Relaxed structures: KTaO3/KTa0.75Sb0.25O3 on YInO3(001)

Each layer is strained to the substrate's lattice, and an alloy is one ordered cell. In a superlattice, the layers' middles were held while the interfaces relaxed.

A superlattice of the two layers (K24O72Sb3Ta21), relaxed in r2SCAN:
120
Lattice="5.676 0 0 0 5.676 0 -0.0002 -0.0004 47.7219" pbc="T T T"
Ta 0 0 -0.001
Ta 2.838 2.838 -0.004
O 0 0 1.979
K 2.838 0 1.982
K 0 2.838 1.982
O 2.838 2.838 1.99
Ta 0 0 3.973
O 1.416 1.416 3.972
O 4.26 1.416 3.972
Sb 2.838 2.838 3.97
O 1.416 4.26 3.972
O 4.26 4.26 3.972
O 0 0 5.957
K 2.838 0 5.958
K 0 2.838 5.958
O 2.838 2.838 5.957
Ta 0 0 7.942
O 1.419 1.419 7.942
O 4.257 1.419 7.942
Ta 2.838 2.838 7.942
O 1.419 4.257 7.942
O 4.257 4.257 7.942
O 0 0 9.927
K 2.838 0 9.925
K 0 2.838 9.925
O 2.838 2.838 9.926
Ta 0 0 11.913
O 1.417 1.417 11.913
O 4.259 1.417 11.913
Sb 2.838 2.838 11.913
O 1.417 4.259 11.913
O 4.259 4.259 11.912
O 0 0 13.898
K 2.838 0 13.9
K 0 2.838 13.9
O 2.838 2.838 13.899
Ta 0 0 15.883
O 1.419 1.419 15.884
O 4.257 1.419 15.884
Ta 2.838 2.838 15.884
O 1.419 4.257 15.884
O 4.257 4.257 15.884
O 0 0 17.869
K 2.838 0 17.868
K 0 2.838 17.868
O 2.838 2.838 17.869
Ta 0 0 19.853
O 1.416 1.416 19.854
O 4.26 1.416 19.854
Sb 2.838 2.838 19.857
O 1.416 4.259 19.854
O 4.259 4.259 19.854
O 0 0 21.848
K 2.838 0 21.844
K 0 2.838 21.846
O 2.838 2.838 21.836
Ta 0 0 23.829
O 1.419 1.419 23.835
O 4.257 1.419 23.835
Ta 2.838 2.838 23.832
O 1.419 4.257 23.835
O 4.257 4.257 23.835
O 0 0 25.826
K 2.838 0 25.82
K 0 2.838 25.82
O 2.838 2.838 25.813
Ta 0 0 27.809
O 1.42 1.42 27.812
O 4.256 1.42 27.812
Ta 2.838 2.838 27.813
O 1.42 4.256 27.812
O 4.256 4.256 27.812
O 0 0 29.804
K 2.838 0 29.802
K 0 2.838 29.802
O 2.838 2.838 29.802
Ta 0 0 31.794
O 1.419 1.419 31.794
O 4.257 1.419 31.794
Ta 2.838 2.838 31.794
O 1.419 4.257 31.794
O 4.257 4.257 31.794
O 0 0 33.785
K 2.838 0 33.785
K 0 2.838 33.785
O 2.838 2.838 33.785
Ta 0 0 35.776
O 1.419 1.419 35.776
O 4.257 1.419 35.776
Ta 2.838 2.838 35.776
O 1.419 4.257 35.776
O 4.257 4.257 35.776
O 0 0 37.767
K 2.838 0 37.767
K 0 2.838 37.767
O 2.838 2.838 37.767
Ta 0 0 39.759
O 1.419 1.419 39.758
O 4.257 1.419 39.758
Ta 2.838 2.838 39.757
O 1.419 4.256 39.758
O 4.257 4.256 39.758
O 0 0 41.748
K 2.838 0 41.749
K 0 2.838 41.749
O 2.838 2.838 41.75
Ta 0 0 43.742
O 1.42 1.419 43.739
O 4.256 1.419 43.739
Ta 2.838 2.838 43.737
O 1.42 4.256 43.739
O 4.256 4.256 43.739
O 0 0 45.724
K 2.838 0 45.73
K 0 2.838 45.73
O 2.838 2.838 45.738
O 1.419 1.419 47.715
O 4.257 1.419 47.715
O 1.419 4.257 47.715
O 4.257 4.257 47.715
